Relaxed point defects in Ba3Ga4O9 (P-1)

Each is one defect in a periodic cell, named by the atoms that it adds and removes. Nearby atoms may have rearranged, and its site needn't be the most stable one. Unless it was free, the lattice is the bulk crystal's, which may come from another functional.

Ga in place of one O atom (Ba18Ga25O53, charge -3), relaxed in r2SCAN:
96
Lattice="-9.3539 -7.9645 -0.0054 0.4341 -7.918 9.565 -1.9652 8.0003 9.5777" pbc="T T T"
Ga -2.681 -1.434 1.716
Ba -8.383 -7.5 1.844
O -6.133 -6.059 1.911
Ga -2.755 -4.412 2.524
O -8.635 -9.591 3.409
O -4.166 -3.792 3.505
O -2.872 -0.937 3.479
O -9.068 -5.679 3.615
Ga -4.422 -1.952 4.171
Ba -3.268 1.599 4.373
Ba -5.507 -5.953 4.474
Ba -1.059 -1.735 5.234
Ga -9.07 -5.807 5.448
Ga -1.763 -5.779 5.37
O -3.247 -6.88 5.763
O -7.389 -10.39 6.005
O -3.721 -1.932 5.952
O -1.107 0.984 5.977
O -7.447 -6.369 6.053
O -5.141 1.51 6.073
O -9.344 -4.143 6.248
O -1.94 -4.138 6.222
Ga -3.494 -3.444 6.947
Ga -1.541 4.382 7.085
O -4.722 -4.816 7.16
Ga -3.792 -6.401 7.506
O -2.605 2.996 7.58
Ba -7.665 -8.373 7.748
Ba -5.259 -0.545 7.683
Ga -1.62 1.434 7.731
O -0.49 -1.813 7.822
Ba -5.201 3.432 7.852
Ba -7.244 -4.482 7.998
O -7.463 -1.922 7.959
Ba -0.122 -4.394 8.171
O -4.971 -7.584 8.268
O -5.789 -10.277 8.524
O -9.344 -6.216 8.546
O -2.246 -6.221 8.484
O -10.389 -2.535 8.539
O -9.661 0.251 8.545
Ga -4.21 -9.282 8.636
O -3.323 -2.685 8.644
O -2.708 0.232 8.603
O -6.918 1.505 8.651
Ga -1.917 -1.45 8.849
Ga -8.904 -1.416 8.913
Ga -1.969 -6.494 10.301
O -1.134 -8.16 10.408
Ga -9.02 -6.445 10.355
O -3.911 -9.412 10.458
O -8.276 -8.142 10.49
Ga -6.675 1.448 10.48
O -0.491 -5.417 10.591
O -7.596 -5.239 10.609
O -5.196 2.558 10.633
O -8.686 -1.581 10.717
O -1.619 -1.6 10.66
O -5.915 -0.218 10.841
Ba -5.884 -11.335 11.039
Ba -5.641 -7.289 11.061
Ba -10.649 -3.486 11.058
Ba -3.678 -3.454 11.136
O -8.511 -11.042 11.311
O -3.362 -6.054 11.349
O -3.785 4.943 11.284
O -10.428 -6.078 11.405
Ba -3.277 0.483 11.392
Ga -9.273 -9.367 11.456
Ga -7.088 -1.386 11.619
O -6.14 -2.945 11.838
Ga -9.499 -12.369 12.102
Ga -7.152 -4.422 12.27
O -1.682 -3.875 12.996
O -8.732 -3.827 13.031
O -3.541 -1.578 13.046
O -6.127 -5.661 13.114
O -3.566 2.522 13.126
O -9.936 -8.917 13.163
O -7.673 -0.897 13.351
Ga -6.207 -9.251 13.46
Ga -1.947 -2.147 13.671
Ga -9.044 -2.126 13.77
Ba -9.711 -6.133 13.928
Ga -6.122 -6.99 14.527
Ba -5.449 -1.611 14.695
Ba -8.46 -9.443 15.322
O -1.932 -2.298 15.528
O -7.795 -6.86 15.563
O -2.171 1.578 15.645
O -6.552 -3.654 15.699
Ga -8.071 -3.353 16.575
O -4.73 -1.72 17.237
Ga -8.09 -6.403 17.319
Ba -2.518 -0.382 17.333
O -8.934 -4.777 17.4

Ga in place of one O atom (Ba18Ga25O53, charge +2, atomic moments summing to 0.6 μB), loosely relaxed in r2SCAN:
96
Lattice="-9.3539 -7.9645 -0.0054 0.4341 -7.918 9.565 -1.9652 8.0003 9.5777" pbc="T T T"
Ba -8.412 -7.544 1.835
O -6.193 -6.146 1.817
Ga -2.9 -1.246 1.952
O -2.01 -2.821 2.331
Ga -2.92 -4.38 2.697
O -4.558 -4.056 3.5
O -8.584 -9.518 3.646
O -9.162 -5.679 3.583
O -3.316 -0.435 3.61
Ba -5.526 -6.409 4.428
Ga -4.874 -0.666 4.569
Ga -5.526 -3.028 4.67
Ba -1.323 -1.661 5.073
Ga -9.028 -5.839 5.412
Ga -1.885 -5.81 5.413
O -5.14 0.896 5.578
O -3.286 -6.987 5.879
O -4.303 -2.128 5.882
O -1.088 0.977 5.92
O -6.537 -10.194 5.98
O -7.434 -6.421 6.041
O -2.098 -4.08 6.13
O -9.286 -4.133 6.159
Ga -3.572 -3.496 7.027
Ga -1.445 4.469 7.016
O -4.766 -4.87 7.278
O -2.599 3.044 7.276
Ga -3.84 -6.466 7.595
O -0.515 -1.823 7.623
Ba -7.649 -8.426 7.682
O -7.578 -1.891 7.71
Ga -1.605 1.488 7.651
Ba -7.288 -4.495 7.98
Ba -0.159 -4.424 8.015
Ba -5.34 -0.565 7.961
Ba -4.973 3.588 8.249
O -4.986 -7.692 8.39
O -5.412 -10.737 8.53
O -9.351 -6.263 8.517
O -2.726 0.305 8.509
O -2.291 -6.178 8.557
O -10.468 -2.626 8.61
O -3.358 -2.517 8.559
O -9.694 0.224 8.582
O -6.905 1.623 8.584
Ga -4.176 -9.351 8.741
Ga -1.87 -1.358 8.717
Ga -8.974 -1.496 8.803
Ga -9.011 -6.413 10.332
Ga -1.968 -6.326 10.382
Ga -6.686 1.457 10.435
O -8.168 -8.091 10.54
O -7.538 -5.257 10.521
O -1.536 -1.543 10.524
O -4.057 -9.434 10.613
O -1.28 -8.054 10.635
O -0.468 -5.202 10.562
O -8.651 -1.682 10.61
O -5.89 -0.225 10.663
O -5.283 2.686 10.707
Ba -5.918 -11.518 10.968
Ba -5.571 -7.193 11.084
Ba -3.602 -3.285 11.086
Ba -10.771 -3.395 11.202
Ga -9.296 -9.26 11.407
O -10.392 -5.978 11.402
O -3.373 -5.845 11.423
Ba -3.233 0.562 11.404
Ga -7.038 -1.435 11.468
O -8.304 -10.8 11.791
O -6.1 -2.998 11.812
Ga -9.433 -12.237 12.116
Ga -7.246 -4.398 12.145
O -1.597 -3.602 12.944
O -8.749 -3.798 13.029
O -9.896 -8.692 13.097
O -6.515 -5.808 13.109
O -3.531 -1.44 13.125
O -7.55 -0.912 13.181
O -3.765 2.467 13.169
Ga -1.885 -1.911 13.697
Ga -8.913 -2.079 13.76
Ba -9.738 -6.117 14.007
Ba -2.549 -5.8 14
Ba -5.462 -1.71 14.719
Ba -8.089 -9.658 14.797
Ga -6.286 -6.006 14.907
O -1.605 -2.043 15.52
O -7.651 -7.084 15.563
O -6.23 -4.315 15.706
O -2.263 1.647 15.678
Ga -7.79 -3.59 16.514
O -8.968 -4.924 16.954
Ga -8.115 -6.532 17.3
O -4.704 -1.792 17.313
Ba -2.532 -0.323 17.374

Ga in place of one O atom (Ba18Ga25O53, charge +4, atomic moments summing to 0.6 μB), loosely relaxed in r2SCAN:
96
Lattice="-9.3539 -7.9645 -0.0054 0.4341 -7.918 9.565 -1.9652 8.0003 9.5777" pbc="T T T"
O -1.615 -0.397 1.426
O -6.112 -6.174 1.735
Ba -8.327 -7.517 1.841
Ga -2.868 -1.609 1.981
O -1.917 -3.128 2.316
Ga -2.927 -4.641 2.559
O -4.546 -4.066 3.345
O -8.711 -5.47 3.597
O -8.44 -9.434 3.654
O -3.478 -1.307 3.878
Ba -5.614 -6.382 4.357
Ga -4.103 -2.921 4.664
Ba -8.035 -1.735 5.092
Ba -1.052 -1.441 5.117
Ga -8.95 -5.66 5.418
Ga -2.124 -5.67 5.446
O -5.069 1.019 5.354
O -2.801 -3.842 5.802
O -1.073 1.192 5.849
O -6.414 -10.077 5.989
O -3.458 -6.814 6.069
O -9.331 -3.926 6.072
O -5.241 -2.719 6.09
O -7.398 -6.237 6.152
Ga -1.448 4.622 7.041
Ga -4.007 -3.592 7.277
O -2.499 3.138 7.484
Ba -7.655 -8.363 7.641
O -0.489 -1.933 7.607
O -7.651 -1.704 7.617
Ba -5.321 -0.475 7.719
Ga -1.551 1.545 7.663
Ga -3.889 -6.589 7.848
Ba -7.379 -4.304 8.048
O -4.782 -4.986 8.159
Ba -4.993 3.622 8.209
O -5.086 -7.903 8.349
Ba -0.085 -4.455 8.261
O -2.672 0.275 8.357
O -6.903 1.635 8.435
O -5.274 -10.933 8.53
O -9.32 -6.257 8.533
O -3.408 -2.44 8.54
O -10.502 -2.408 8.577
Ga -1.856 -1.377 8.66
Ga -4.17 -9.46 8.779
Ga -8.987 -1.309 8.758
O -2.439 -6.466 8.989
Ga -6.686 1.379 10.271
Ga -9.119 -6.394 10.371
O -7.746 -5.13 10.529
O -8.62 -1.611 10.546
O -1.538 -1.569 10.476
O -5.868 -0.287 10.452
O -5.227 2.541 10.545
O -8.219 -8.044 10.568
O -4.034 -9.464 10.657
Ba -5.784 -6.967 10.706
Ga -1.985 -6.665 10.774
O -0.607 -5.411 10.777
Ba -5.894 -11.554 10.96
Ba -3.551 -3.388 11.034
Ba -10.666 -3.353 11.152
Ba -3.29 0.476 11.272
Ga -9.308 -9.284 11.398
Ga -6.97 -1.439 11.374
O -10.498 -5.988 11.455
O -8.317 -10.852 11.556
O -6.064 -3.03 11.668
Ga -9.343 -12.278 12.143
O -3.346 -6.531 12.106
Ga -7.255 -4.348 12.14
O -1.53 -3.616 12.861
O -6.406 -5.773 12.962
O -3.487 -1.526 12.986
O -8.714 -3.799 13.112
O -7.42 -0.911 13.114
O -9.765 -8.81 13.182
O -4.047 2.148 13.211
Ga -4.272 -7.761 13.298
Ga -1.853 -1.936 13.662
Ga -8.783 -2.044 13.763
Ba -9.883 -6.104 14.062
Ba -2.623 -5.214 14.463
Ba -5.353 -1.602 14.735
Ga -6.283 -5.928 14.771
O -7.634 -7.03 15.422
O -2.078 -2.256 15.483
O -6.187 -4.253 15.583
O -2.509 2.005 15.824
Ga -7.748 -3.567 16.439
O -8.994 -4.875 16.79
Ga -8.112 -6.471 17.166
O -4.66 -1.743 17.363
Ba -2.57 -0.271 17.396
O -9.305 -7.522 18.101

Ga in place of one O atom (Ba18Ga25O53, charge -2, atomic moments summing to 0.5 μB), loosely relaxed in r2SCAN:
96
Lattice="-9.3539 -7.9645 -0.0054 0.4341 -7.918 9.565 -1.9652 8.0003 9.5777" pbc="T T T"
Ba -8.383 -7.506 1.807
Ga -2.714 -1.434 1.756
O -6.168 -6.012 1.899
Ga -2.798 -4.423 2.558
O -8.638 -9.583 3.436
O -4.256 -3.841 3.517
O -2.939 -1.026 3.528
O -9.116 -5.758 3.626
Ga -4.489 -2.034 4.254
Ba -3.297 1.555 4.383
Ba -5.496 -6.137 4.451
Ba -1.111 -1.779 5.222
Ga -1.817 -5.86 5.352
Ga -9.075 -5.895 5.455
O -3.276 -6.989 5.766
O -7.022 -10.264 5.956
O -3.814 -2.021 6.028
O -1.122 0.926 5.992
O -7.435 -6.419 6.051
O -9.283 -4.19 6.21
O -2.009 -4.205 6.176
O -5.009 1.793 6.238
Ga -3.521 -3.531 7
Ga -1.464 4.371 7.059
O -4.753 -4.902 7.202
Ga -3.816 -6.49 7.501
Ba -5.302 -0.422 7.615
O -2.519 3.007 7.645
Ba -7.655 -8.436 7.74
Ga -1.612 1.398 7.743
O -7.492 -1.901 7.797
O -0.474 -1.879 7.783
Ba -7.266 -4.499 8.012
Ba -0.228 -4.47 8.119
Ba -5.045 3.535 8.133
O -5.005 -7.672 8.263
O -5.656 -10.509 8.516
O -9.314 -6.287 8.537
O -2.28 -6.306 8.498
O -10.38 -2.573 8.542
O -9.712 0.246 8.52
Ga -4.212 -9.336 8.645
O -2.698 0.174 8.594
O -7 1.659 8.619
O -3.232 -2.804 8.68
Ga -1.891 -1.504 8.837
Ga -8.921 -1.425 8.798
Ga -1.946 -6.484 10.321
Ga -9.037 -6.493 10.354
Ga -6.73 1.504 10.436
O -3.936 -9.385 10.473
O -8.261 -8.182 10.5
O -1.141 -8.16 10.468
O -7.61 -5.275 10.603
O -0.504 -5.331 10.605
O -8.701 -1.583 10.615
O -1.576 -1.65 10.654
O -5.944 -0.171 10.665
O -5.21 2.545 10.665
Ba -5.61 -7.137 10.972
Ba -10.672 -3.485 11.044
Ba -5.887 -11.264 11.16
Ba -3.656 -3.464 11.171
O -3.84 4.925 11.282
O -10.446 -6.084 11.386
O -3.335 -6.053 11.37
Ba -3.306 0.455 11.379
Ga -9.294 -9.341 11.508
Ga -7.089 -1.337 11.467
O -6.155 -2.897 11.649
O -8.439 -10.964 11.781
Ga -9.54 -12.381 12.191
Ga -7.168 -4.337 12.17
O -8.721 -3.809 13.01
O -5.97 -5.343 13.115
O -1.722 -3.852 13.061
O -3.592 -1.566 13.109
O -3.613 2.484 13.119
O -10.009 -8.819 13.178
O -7.628 -0.87 13.219
Ga -5.941 -8.551 13.587
Ga -9.002 -2.08 13.7
Ga -1.971 -2.106 13.705
Ba -9.766 -6.144 13.935
Ba -5.54 -1.81 14.659
Ga -6.179 -5.951 14.896
Ba -8.247 -9.621 15.008
O -1.794 -2.243 15.543
O -7.761 -6.831 15.551
O -2.221 1.529 15.638
O -6.543 -4.135 15.661
Ga -8.008 -3.488 16.544
O -9.095 -4.817 17.191
O -4.78 -1.777 17.172
Ga -8.174 -6.405 17.304
Ba -2.542 -0.425 17.32

Ga in place of one Ba atom (Ba17Ga25O54, charge +1), loosely relaxed in r2SCAN:
96
Lattice="-9.3539 -7.9645 -0.0054 0.4341 -7.918 9.565 -1.9652 8.0003 9.5777" pbc="T T T"
Ba -8.385 -7.539 1.809
Ga -2.756 -1.341 1.828
O -1.792 -2.905 1.995
O -5.768 -6.259 2.578
Ga -2.824 -4.327 2.57
O -9.228 -5.747 3.439
O -4.308 -3.712 3.421
O -8.589 -9.5 3.505
O -3.247 -0.843 3.586
Ga -4.629 -2.031 4.135
Ga -5.598 -6.87 4.341
Ba -3.077 1.789 4.449
Ba -1.19 -1.758 5.095
Ga -8.79 -5.875 5.208
Ba -8.109 -1.704 5.153
Ga -2.191 -5.781 5.271
O -7.039 -6.549 5.431
O -3.939 -6.76 5.505
O -0.721 0.905 5.941
O -6.949 -10.242 6.034
O -4.629 -2.115 5.978
O -8.973 -4.215 6.06
O -2.328 -4.1 6.089
O -5.043 1.631 6.134
Ga -10.534 -3.561 6.903
Ga -3.802 -3.432 6.979
O -2.367 3.02 7.192
Ga -4.067 -6.475 7.504
O -4.837 -4.824 7.586
O -0.512 -1.882 7.644
Ga -1.414 1.476 7.611
Ba -7.672 -8.393 7.695
O -7.453 -1.786 7.769
Ba -0.373 -4.487 7.936
Ba -5.275 -0.371 7.851
Ba -7.261 -4.344 8.135
Ba -4.908 3.497 8.102
O -5.095 -7.771 8.29
O -2.436 -6.421 8.405
O -3.388 -2.489 8.538
O -2.583 0.33 8.464
O -5.666 -10.621 8.603
O -9.207 -6.211 8.561
O -10.168 -2.783 8.56
O -9.767 0.198 8.611
Ga -4.245 -9.4 8.679
Ga -1.88 -1.394 8.72
Ga -8.884 -1.446 8.809
O -7.192 1.749 8.966
Ga -2.099 -6.423 10.256
Ga -8.94 -6.44 10.394
O -0.697 -5.181 10.439
O -3.925 -9.478 10.502
O -8.173 -8.143 10.52
O -1.566 -1.576 10.541
O -1.196 -8.043 10.567
O -7.518 -5.232 10.644
O -5.174 2.651 10.639
O -8.587 -1.579 10.655
Ga -6.583 1.462 10.697
O -5.824 -0.233 10.787
Ba -10.618 -3.478 11.124
Ba -3.634 -3.37 11.092
Ba -5.854 -11.448 11.196
Ba -5.601 -7.443 11.339
Ga -9.287 -9.33 11.39
O -3.424 -5.976 11.407
Ba -3.18 0.522 11.427
O -10.321 -6.052 11.484
Ga -7.019 -1.376 11.58
O -8.406 -10.941 11.652
Ga -9.584 -12.307 12.026
O -6.122 -2.924 12.028
Ga -7.208 -4.41 12.279
O -5.814 -9.465 13.016
O -1.685 -3.744 13.005
O -9.783 -8.798 13.126
O -8.739 -3.782 13.11
O -3.72 2.513 13.098
O -6.4 -5.753 13.243
O -3.439 -1.468 13.178
O -7.588 -0.767 13.355
Ga -1.792 -2.007 13.722
Ga -8.996 -2.063 13.803
Ba -9.857 -6.197 14.105
Ba -5.432 -1.76 14.686
Ga -6.254 -5.819 15.071
O -1.439 -2.089 15.533
O -2.649 1.472 15.567
O -7.596 -6.994 15.691
O -6.486 -4.088 15.771
Ga -8.033 -3.522 16.617
O -9.152 -4.953 16.982
O -4.779 -1.833 17.218
Ba -2.566 -0.442 17.335
Ga -8.189 -6.487 17.398

Ga in place of one Ba atom (Ba17Ga25O54, charge -1), loosely relaxed in r2SCAN:
96
Lattice="-9.3539 -7.9645 -0.0054 0.4341 -7.918 9.565 -1.9652 8.0003 9.5777" pbc="T T T"
O -6.248 -6.064 1.745
Ba -8.334 -7.547 1.835
Ga -2.732 -1.411 1.878
O -1.82 -2.999 2.05
Ga -2.875 -4.425 2.614
O -4.368 -3.734 3.392
O -8.629 -9.621 3.483
O -9.334 -5.82 3.561
O -3.231 -0.892 3.625
Ga -4.628 -2.067 4.154
Ga -5.706 -6.4 4.494
Ba -3.072 1.762 4.463
Ba -1.168 -1.751 5.129
Ga -8.954 -5.875 5.347
Ga -1.973 -5.794 5.413
O -7.267 -6.424 5.814
O -6.997 -10.27 5.974
O -3.296 -6.987 5.98
O -4.609 -2.211 5.992
O -0.924 0.891 5.985
O -9.156 -4.144 6.063
O -5.039 1.619 6.083
O -2.205 -4.07 6.152
Ga -1.334 4.443 6.926
Ga -3.728 -3.478 7.008
O -2.432 3.015 7.317
Ba -7.58 -8.383 7.708
Ga -3.863 -6.485 7.681
O -4.741 -4.864 7.664
O -7.498 -1.86 7.683
O -0.46 -1.829 7.713
Ga -1.487 1.46 7.681
Ba -5.283 -0.401 7.796
Ba -7.237 -4.454 8.008
Ba -0.235 -4.457 8.042
Ba -4.939 3.49 8.075
O -5.671 -10.546 8.538
O -5.001 -7.709 8.474
O -9.228 -6.268 8.548
O -10.33 -2.669 8.526
O -9.705 0.22 8.503
O -2.255 -6.301 8.586
O -3.352 -2.495 8.55
O -2.63 0.312 8.554
O -6.956 1.67 8.591
Ga -4.205 -9.387 8.724
Ga -8.916 -1.459 8.734
Ga -1.864 -1.391 8.761
Ga -8.95 -6.472 10.378
Ga -1.958 -6.435 10.401
Ga -6.709 1.499 10.444
O -3.901 -9.519 10.543
O -8.185 -8.174 10.589
O -1.165 -8.116 10.628
O -7.5 -5.303 10.578
O -0.551 -5.205 10.551
O -8.633 -1.662 10.553
O -1.572 -1.602 10.581
O -5.926 -0.2 10.641
O -5.21 2.608 10.639
Ba -10.663 -3.475 11.073
Ba -3.629 -3.408 11.07
Ba -5.898 -11.4 11.151
Ba -5.563 -7.454 11.349
O -10.372 -6.079 11.412
Ba -3.295 0.523 11.394
Ga -9.326 -9.331 11.462
O -3.356 -6.01 11.469
Ga -7.057 -1.385 11.474
O -8.414 -10.91 11.836
O -6.108 -2.95 11.777
Ga -9.555 -12.323 12.151
Ga -7.168 -4.401 12.173
O -8.718 -3.854 13.02
O -1.72 -3.741 13.019
O -5.803 -9.414 13.087
O -3.527 -1.467 13.11
O -9.868 -8.795 13.182
O -6.274 -5.671 13.167
O -7.655 -0.907 13.191
O -3.732 2.456 13.173
Ga -8.979 -2.125 13.716
Ga -1.902 -2.006 13.712
Ba -9.777 -6.167 14.033
Ba -7.736 -9.626 14.668
Ba -5.517 -1.531 14.68
Ga -6.225 -5.781 15.002
O -7.61 -6.962 15.521
O -1.732 -2.136 15.54
O -6.457 -4.034 15.683
O -2.323 1.668 15.675
Ga -7.994 -3.488 16.555
O -9.065 -4.917 16.994
O -4.766 -1.827 17.25
Ga -8.128 -6.485 17.275
Ba -2.556 -0.361 17.344
